Relaxed structures: amorphous In45Zn39Ga10Ge6 oxide

A learned potential made each cell by melting and quenching, and DFT then relaxed it at 0 K.

A cell of the glass, with its volume free (Ga4Ge3In20O59Zn17), relaxed in r2SCAN+rVV10:
103
Lattice="10.9534 0 0 0 10.9534 0 0 0 10.9534" pbc="T T T"
O 10.398 7.602 0.155
O 4.337 6.441 0.493
O 5.874 9.055 0.525
Zn 6.455 3.613 0.648
In 8.661 1.036 0.699
In 9.059 6.016 0.784
Ge 1.133 7.837 0.819
Zn 1.255 0.351 0.851
Zn 0.337 3.432 0.997
Ga 3.381 2.557 1.067
O 1.925 9.416 1.163
In 4.195 10.01 1.216
In 6.216 7.122 1.287
O 10.834 1.551 1.515
O 4.715 3.77 1.454
Zn 9.367 9.118 1.476
O 3.043 0.832 1.607
O 7.28 5.176 1.647
Ga 3.308 5.327 1.585
O 1.732 6.409 1.72
O 7.545 2.39 1.751
O 2.108 3.748 1.801
O 8.388 7.566 2.03
O 10.119 4.744 2.156
O 0.152 8.185 2.531
O 8.95 10.714 2.453
O 5.216 0.211 2.995
O 3.841 8.783 2.955
In 8.246 3.813 3.127
O 3.834 5.464 3.337
In 0.319 6.17 3.369
O 6.144 7.672 3.388
In 1.854 9.074 3.396
In 10.466 0.731 3.532
Zn 4.858 3.841 3.465
Zn 6.95 1.223 3.734
Ga 3.611 0.796 3.814
O 1.756 0.078 3.919
Zn 1.792 3.362 3.898
O 3.493 2.595 3.967
Zn 5.742 9.542 3.99
In 8.074 7.207 4.064
O 8.897 2.037 4.206
O 6.416 3.111 4.188
In 4.272 7.149 4.334
O 1.188 4.954 4.756
O 8.12 5.174 4.766
O 0.568 2.148 4.878
O 10.073 6.952 4.948
O 2.069 7.91 5.142
O 10.374 10.118 5.201
O 6.838 10.755 5.163
O 3.7 0.515 5.714
O 4.793 8.731 5.74
O 5.269 5.923 5.787
O 7.823 8.071 5.927
In 6.589 4.176 6
In 1.52 0.618 6.109
In 9.761 2.454 6.095
In 0.21 8.36 6.15
In 8.491 10.014 6.209
Zn 9.205 5.739 6.344
Ga 1.026 4.969 6.593
Zn 5.442 10.482 6.694
Zn 3.187 8.34 6.842
Zn 4.157 2.049 6.871
O 7.965 2.937 6.979
In 6.103 7.458 7.023
O 10.316 4.265 7.103
O 10.747 1.051 7.276
O 5.1 3.618 7.294
Zn 3.999 5.165 7.257
O 0.748 6.649 7.326
O 2.39 4.103 7.387
O 1.964 9.7 7.477
O 7.522 5.823 7.553
O 5.472 1.015 7.927
O 2.49 1.315 8.015
O 4.036 6.975 8
O 10.116 8.855 7.957
O 8.112 10.899 8.029
O 5.994 9.124 8.166
In 7.288 1.909 8.62
Ge 2.336 10.724 8.912
In 10.014 10.894 8.916
Zn 2.17 3.063 9.034
Zn 10.141 3.53 9.073
In 10.848 7.236 9.093
Ge 7.632 5.445 9.268
O 9.42 5.408 9.639
Zn 4.78 1.092 9.738
O 9.224 1.926 9.723
O 6.958 3.9 9.734
Zn 3.644 7.123 9.828
In 6.982 9.775 9.806
O 3.707 10.334 9.932
O 0.908 10.873 9.928
O 0.754 3.747 10.111
O 1.777 7.542 10.099
O 3.576 2.479 10.22
O 7.282 6.823 10.302
O 6.616 0.857 10.442
O 8.934 10.066 10.667

A cell of the glass, with its volume free (Ga5Ge2In19O57Zn17), relaxed in r2SCAN+rVV10:
100
Lattice="10.8291 0 0 0 10.8291 0 0 0 10.8291" pbc="T T T"
O 3.133 1.334 0.18
Zn 6.288 9.618 0.204
O 6.459 0.741 0.307
In 8.686 1.248 0.354
O 0.102 0.798 0.474
O 4.32 9.131 0.783
O 2.675 4.529 0.927
O 10.121 5.365 0.852
Ga 3.068 10.545 1.208
O 5.296 3.141 1.327
O 7.418 5.166 1.282
O 9.773 8.135 1.272
O 2.029 7.272 1.483
Zn 3.331 2.749 1.567
Zn 8.982 4.127 2.028
O 6.78 9.01 2.02
Zn 5.852 1.326 2.065
O 9.143 2.259 2.13
Ge 2.718 5.772 2.149
Zn 5.813 4.67 2.366
O 9.242 10.5 2.412
In 0.211 1.067 2.528
In 10.531 6.478 2.548
O 1.673 10.333 2.499
O 4.118 0.619 2.592
In 5.075 8.125 2.644
Ga 8.497 8.809 2.62
O 4.395 6.077 2.661
O 1.779 2.505 2.856
O 8.631 7.077 3.249
Zn 1.738 8.529 3.155
O 1.494 5.409 3.366
O 6.668 1.633 3.762
O 3.521 8.618 3.826
In 8.38 0.665 4.02
O 9.447 4.589 4.006
O 0.322 7.677 4.161
O 6.229 4.604 4.307
O 3.794 3.852 4.37
In 3.46 10.641 4.411
Ge 2.27 3.001 4.469
O 10.339 1.233 4.591
In 7.834 5.825 4.646
O 6.023 7.316 4.559
Zn 5.538 2.789 4.727
O 8.132 9.434 4.66
Zn 9.923 3.147 5.187
In 4.63 5.791 5.195
O 2.542 1.528 5.431
O 5.31 10.203 5.38
O 1.02 3.764 5.462
In 0.968 5.891 5.48
Ga 6.546 8.794 5.504
In 9.825 8.379 5.642
O 1.989 9.859 5.765
O 2.899 6.62 5.865
O 8.498 6.881 6.288
In 0.535 0.472 6.431
O 5.24 2.217 6.518
Ga 2.425 8.274 6.608
O 0.681 7.611 6.766
O 7.88 3.724 6.941
O 10.131 2.229 7.038
O 9.907 9.921 6.968
In 5.803 0.234 7.187
O 5.307 5.633 7.23
Zn 3.42 1.978 7.333
O 10.632 5.241 7.348
Zn 5.997 3.796 7.384
O 6.626 8.846 7.36
O 2.819 3.789 7.618
Zn 8.702 5.415 7.603
O 7.707 0.643 7.718
In 0.799 3.485 7.828
Ga 8.491 2.274 7.964
O 1.659 1.068 8.154
O 3.221 8.593 8.223
In 8.421 9.432 8.417
Zn 0.377 6.809 8.493
O 4.375 0.611 8.599
Zn 6.147 7.146 8.624
In 3.77 5.14 8.787
Zn 2.751 10.371 8.783
O 7.671 5.723 9.218
O 5.235 3.49 9.254
O 9.944 7.935 9.366
O 1.904 6.158 9.507
O 8.269 2.756 9.761
O 0.567 3.3 9.829
O 4.74 6.547 9.928
O 7.168 8.314 9.938
Zn 1.376 1.62 10.13
Zn 4.963 1.693 10.143
O 9.012 10.429 10.07
In 3.095 7.805 10.316
In 6.806 4.157 10.402
O 1.951 9.627 10.502
In 8.615 6.881 10.735
Zn 0.96 4.878 10.76
In 10.705 9.514 10.814

A cell of the glass, with its volume free (Ga4Ge3In20O59Zn17), relaxed in r2SCAN+rVV10:
103
Lattice="10.8923 0 0 0 10.8923 0 0 0 10.8923" pbc="T T T"
O 4.917 5.695 0.211
O 2.785 7.804 0.193
O 9.192 0.601 0.26
In 5.261 10.08 0.444
O 6.539 3.384 0.574
Zn 7.857 8.056 0.643
Ga 5.145 2.275 0.866
In 1.038 6.885 0.859
O 1.168 1.693 1.087
O 9.403 3.469 1.072
O 2.277 5.097 1.138
O 0.35 9.038 1.163
Zn 2.278 9.567 1.154
Zn 6.406 4.944 1.577
O 7.727 6.39 1.623
Zn 3.802 6.419 1.725
O 5.543 0.758 1.874
Zn 9.39 5.159 1.903
In 9.998 1.707 2.066
O 5.578 8.884 2.201
In 1.88 3.319 2.259
O 4.037 3.01 2.361
O 8.179 9.049 2.376
O 10.702 6.603 2.549
O 2.951 10.483 2.681
O 2.82 7.549 2.936
O 5.274 5.737 2.98
In 10.09 8.683 3.054
O 8.243 1.419 3.241
In 7.069 10.622 3.244
O 0.09 3.068 3.322
In 6.711 7.329 3.274
O 10.488 10.853 3.278
In 4.201 1.313 3.575
O 8.36 4.615 3.65
In 4.122 9.012 3.733
O 2.236 4.712 3.965
In 1.368 6.635 4.133
Zn 7.563 2.908 4.183
In 1.429 10.627 4.236
In 4.268 4.473 4.399
O 2.355 1.67 4.457
O 5.395 10.817 4.467
O 8.412 7.27 4.579
O 0.611 8.577 4.577
O 5.78 3.108 4.826
Zn 9.638 0.773 4.88
Zn 0.644 3.888 4.901
O 5.64 8.124 4.942
Ge 8.84 5.607 4.998
O 10.577 5.669 5.292
O 8.107 10.299 5.279
O 3.048 9.91 5.381
O 8.511 2.081 5.933
O 0.374 0.363 6.118
O 5.019 5.707 6.118
Zn 8.198 8.566 6.083
O 2.147 6.558 6.219
O 3.424 3.463 6.349
Zn 4.765 10.423 6.31
O 8.074 4.884 6.436
Zn 2.489 8.463 6.414
In 1.99 1.905 6.523
Zn 6.189 4.071 6.54
Ga 7.656 0.583 6.705
O 0.469 3.293 6.676
Ga 5.463 7.451 6.721
Zn 0.333 6.804 6.951
O 5.908 0.788 7.167
O 9.811 8.131 7.191
In 9.429 3.422 7.302
In 3.376 5.203 7.39
O 7.125 7.715 7.442
O 4.333 8.861 7.396
In 10.722 9.996 7.704
O 1.421 8.522 8.04
O 10.228 5.425 8.125
O 8.72 10.829 8.07
O 2.892 1.101 8.196
O 5.543 3.757 8.337
In 4.818 1.828 8.614
O 4.489 6.709 8.611
In 8.74 7.087 8.693
O 8.361 2.721 8.949
O 2.166 5.216 9.107
In 3.149 8.629 9.19
Ge 0.463 4.816 9.397
O 0.445 3.056 9.468
Zn 7.857 0.704 9.633
O 7.268 5.886 9.613
O 0.487 10.71 9.563
Zn 6.992 3.908 9.664
Ge 5.709 6.691 9.875
O 5.996 0.804 10.12
In 1.945 1.288 10.102
O 9.124 8.554 10.186
Zn 9.689 2.556 10.372
O 6.119 8.321 10.42
O 3.774 2.583 10.457
Zn 3.39 4.509 10.53
O 3.341 10.353 10.496
O 10.605 5.815 10.627
Ga 10.208 9.963 10.781

A cell of the glass, with its volume free (Ga5Ge2In19O57Zn17), relaxed in r2SCAN+rVV10:
100
Lattice="10.819 0 0 0 10.819 0 0 0 10.819" pbc="T T T"
In 5.16 7.773 0.107
In 1.694 8.833 0.157
In 5.313 2.906 0.541
O 0.623 4.908 0.461
O 9.541 0.116 0.649
O 1.386 2.109 0.859
In 7.47 10.497 0.995
Zn 8.006 4.156 1.109
O 3.343 7.881 1.118
Zn 2.014 3.857 1.213
O 5.499 9.639 1.193
O 8.593 6.031 1.301
In 10.163 1.968 1.381
O 4.211 1.464 1.718
O 0.573 7.701 1.699
Zn 10.49 5.938 1.753
O 8.5 8.752 1.758
O 1.424 10.203 1.753
O 5.766 6.941 1.947
O 3.106 5 2.12
Zn 2.363 0.935 2.241
O 6.206 3.883 2.158
Zn 2.069 6.637 2.463
In 10.414 9.496 2.473
O 7.036 0.917 2.647
O 9.179 3.35 2.625
Zn 4.882 5.356 2.595
In 7.668 7.255 2.88
In 4.521 8.637 2.867
Ga 5.314 1.165 3.197
O 10.128 0.78 3.372
O 0.268 5.797 3.588
Zn 8.355 1.583 3.863
O 3.061 7.543 3.937
Zn 6.778 4.063 4.039
O 4.536 10.461 4.017
O 2.135 1.289 4.154
O 6.21 8.229 4.201
In 9.663 4.455 4.411
O 7.941 5.852 4.372
O 9.758 8.701 4.371
O 5.275 5.237 4.572
Ga 0.412 1.443 4.724
O 5.101 2.247 4.73
Zn 10.743 7.134 4.963
O 8.015 3.077 5.102
O 0.327 3.195 5.186
Zn 4.096 3.944 5.321
O 7.536 0.348 5.437
Ge 2.896 7.08 5.625
In 5.916 9.808 5.557
In 3.505 0.955 5.696
In 6.314 6.7 5.728
O 2.761 5.328 5.79
In 8.931 9.738 5.978
O 10.403 0.789 6.321
Zn 6.827 2.026 6.286
O 10.273 5.608 6.26
O 1.358 7.669 6.253
O 4.314 7.705 6.516
O 2.349 10.291 6.578
In 1.245 4.189 6.731
O 7.216 8.505 6.69
O 3.236 2.866 6.789
O 4.897 0.011 7.004
Zn 8.756 5.114 7.298
O 6.901 5.458 7.268
Zn 0.699 10.119 7.287
O 10.011 8.979 7.535
Ge 10.117 1.705 7.929
O 6.122 2.678 7.893
O 9.15 3.266 7.935
In 3.543 9.338 7.965
In 0.26 7.263 8.185
Ga 4.372 3.036 8.264
O 0.794 2.73 8.382
O 8.676 0.756 8.504
O 1.243 5.376 8.458
Zn 6.83 8.681 8.525
O 4.414 4.899 8.798
O 0.288 0.389 8.946
Zn 2.978 6.059 8.896
Ga 6.254 5.276 8.968
O 9.426 6.094 9.043
O 2.341 7.839 9.02
Zn 7.605 2.319 9.301
O 5.117 9.171 9.312
In 10.472 4.273 9.595
Ga 9.621 10.229 9.637
O 6.643 6.933 9.73
Zn 1.82 1.434 9.793
O 3.819 2.268 9.867
O 7.965 9.313 9.939
O 2.75 10.467 9.856
O 10.586 8.558 10.024
O 6.704 4.046 10.255
In 4.632 0.141 10.518
O 6.437 1.2 10.621
In 8.765 7.441 10.582
O 9.147 2.995 10.666

A cell of the glass, with its volume free (Ga4Ge3In20O59Zn17), relaxed in r2SCAN+rVV10:
103
Lattice="10.9679 0 0 0 10.9679 0 0 0 10.9679" pbc="T T T"
Ge 2.677 3.378 0.112
O 0.287 7.076 0.166
O 1.511 2.096 0.443
O 4.155 2.507 0.432
In 3.157 0.492 0.621
O 8.426 2.358 0.615
In 6.239 3.028 0.619
O 7.243 7.607 0.604
O 7.706 10.597 0.634
Zn 8.802 8.943 0.671
In 1.952 8.137 0.826
O 2.488 4.911 0.944
Zn 6.221 9.364 0.92
O 1.561 10.141 0.911
In 10.512 2.536 1.195
Zn 4.272 5.636 1.37
In 0.446 5.488 1.493
O 3.927 7.611 1.463
O 5.688 4.53 2.032
In 7.563 5.741 1.979
Zn 8.132 0.776 2.141
O 9.98 9.209 2.081
O 6.223 1.597 2.389
Zn 0.453 10.495 2.417
O 10.165 1.059 2.579
O 9.605 6.182 2.558
O 3.549 0.497 2.676
O 0.229 3.834 2.67
O 1.209 7.31 2.8
O 5.82 9.694 2.803
Ge 5.201 0.336 3.149
O 8.141 3.987 3.083
Ga 10.341 7.792 3.099
O 6.848 7.099 3.39
In 4.918 7.819 3.372
Zn 6.477 3.298 3.54
O 3.915 5.964 4.048
O 8.217 0.572 4.125
In 9.82 4.443 4.166
O 0.329 10.619 4.4
Ge 9.959 0.866 4.473
In 2.156 6.825 4.657
O 9.866 8.036 4.834
O 5.302 0.453 4.944
O 5.446 3.255 5.056
O 0.697 5.276 5.141
In 7.884 7.332 5.145
O 3.903 8.491 5.063
O 10.352 2.516 5.153
Ga 4.258 1.996 5.667
Zn 1.261 3.478 5.667
Zn 3.462 10.209 5.701
In 4.685 5.019 5.813
O 8.919 5.553 5.806
O 2.714 0.938 5.91
In 7.292 0.14 6.009
O 6.287 6.378 6.191
O 7.038 8.994 6.222
In 10.939 9.492 6.199
O 9.538 0.19 6.278
O 3.115 3.515 6.258
O 1.388 7.888 6.26
Zn 10.592 6.527 6.365
O 7.564 2.098 6.797
In 5.12 7.969 6.94
In 9.61 2.062 7.346
Zn 7.795 5.218 7.417
O 3.753 6.287 7.355
O 9.776 8.157 7.42
O 4.794 1.677 7.513
O 0.711 2.7 7.496
O 4.143 9.714 7.574
In 2.568 1.845 7.874
O 0.918 10.41 7.88
Ga 6.305 2.653 8.004
O 5.96 4.435 7.992
Zn 2.136 7.143 7.951
O 0.528 6.061 8.195
O 9.223 3.955 8.305
In 7.906 8.777 8.263
O 7.181 10.734 8.353
Zn 2.493 9.791 8.709
Zn 4.242 5.058 8.837
In 0.423 4.158 8.903
O 8.231 6.586 8.9
In 5.189 0.042 8.986
O 6.001 7.991 8.963
Zn 10.592 10.598 9.225
O 9.775 1.312 9.346
O 2.646 3.791 9.311
O 3.085 0.586 9.436
In 10.217 7.241 9.359
O 6.375 1.94 9.747
O 2.575 8.1 9.655
O 9.457 9.159 9.834
Zn 8.043 0.806 10.079
Ga 6.751 6.488 10.084
Zn 8.745 3.781 10.161
Zn 4.449 8.011 10.273
O 4.904 6.01 10.386
O 10.627 4.238 10.82
O 4.727 10.003 10.82
O 7.384 4.875 10.942

A cell of the glass, with its volume free (Ga4Ge3In20O59Zn17), relaxed in r2SCAN+rVV10:
103
Lattice="10.8599 0 0 0 10.8599 0 0 0 10.8599" pbc="T T T"
O 4.737 9.715 0.098
O 10.519 9.585 0.183
O 0.818 3.288 0.385
O 7.71 7.403 0.36
O 4.205 3.479 0.469
In 1.301 8.288 0.664
In 6.327 8.809 1.016
O 2.584 1.468 1.243
In 7.992 2.852 1.332
In 4.453 5.535 1.333
Zn 3.356 10.519 1.332
O 2.333 6.173 1.395
O 6.551 4.91 1.542
In 8.528 5.83 1.536
Zn 9.387 10.306 1.522
O 10.647 6.18 1.688
Zn 1.07 2.506 2.116
O 8.717 1.049 2.215
In 4.245 2.323 2.224
O 5.031 7.445 2.207
O 2.259 9.199 2.389
O 6.322 2.383 2.573
O 8.707 4.124 2.946
O 10.291 9.079 2.918
O 7.061 9.374 2.868
O 4.588 0.364 3.042
Ga 1.125 5.709 2.955
In 6.84 0.499 3.238
O 4.185 4.16 3.199
Zn 3.483 7.991 3.345
O 0.471 1.227 3.441
O 8.122 6.936 3.411
O 1.236 3.93 3.46
In 6.421 4.272 3.546
Ge 9.555 7.839 3.924
In 1.178 10.226 3.904
O 2.394 6.531 4.162
In 6.253 7.836 4.204
Zn 9.612 1.364 4.328
O 10.605 6.399 4.352
O 5.546 5.861 4.659
O 7.876 0.954 4.943
Zn 1.359 2.452 4.94
In 9.367 4.532 4.886
O 4.425 8.773 4.881
In 3.56 5.048 5.013
In 4.377 0.088 5.183
O 2.357 0.612 5.423
O 7.306 3.748 5.354
O 9.028 8.7 5.381
O 0.966 8.971 5.461
O 10.342 2.84 5.608
Zn 1.156 7.06 5.692
O 4.937 2.145 5.767
O 10.279 0.219 6.18
O 2.368 3.584 6.216
Zn 6.845 2.083 6.289
O 6.042 10.417 6.292
O 6.728 7.532 6.366
In 6.553 5.356 6.55
O 8.721 5.652 6.486
Zn 7.94 10.515 6.483
Ge 10.528 9.372 6.729
Ga 8.575 7.495 6.946
O 4.503 4.877 7.013
Zn 5.291 8.828 7.039
Ga 3.971 3.003 7.055
O 10.526 7.541 7.105
O 2.071 6.318 7.235
Zn 2.171 0.134 7.376
In 10.154 1.853 7.532
Zn 1.238 4.52 7.635
O 7.964 1.339 7.761
O 8.904 9.358 7.818
O 3.703 9.966 7.969
O 0.817 9.67 8.115
O 6.964 4.309 8.337
O 10.399 3.866 8.351
Zn 1.12 7.666 8.46
O 1.392 1.55 8.561
Zn 8.789 4.946 8.556
In 3.689 6.103 8.643
O 8.245 6.865 8.737
O 4.233 2.464 8.761
O 5.063 7.931 8.772
O 2.238 4.644 9.372
Ga 7.922 0.756 9.57
Zn 6.543 6.788 9.609
Ge 3.72 9.174 9.554
O 9.783 1.176 9.678
Zn 0.607 10.849 9.748
In 5.75 3.547 9.828
O 2.712 7.661 9.789
In 9.123 8.448 9.866
In 2.585 2.587 10.119
O 5.11 5.62 10.12
O 0.084 7.134 10.051
Zn 10.119 2.991 10.171
O 6.973 2.014 10.549
O 2.298 10.038 10.481
O 7.775 10.038 10.564
O 8.896 4.32 10.847
In 0.867 5.357 10.855
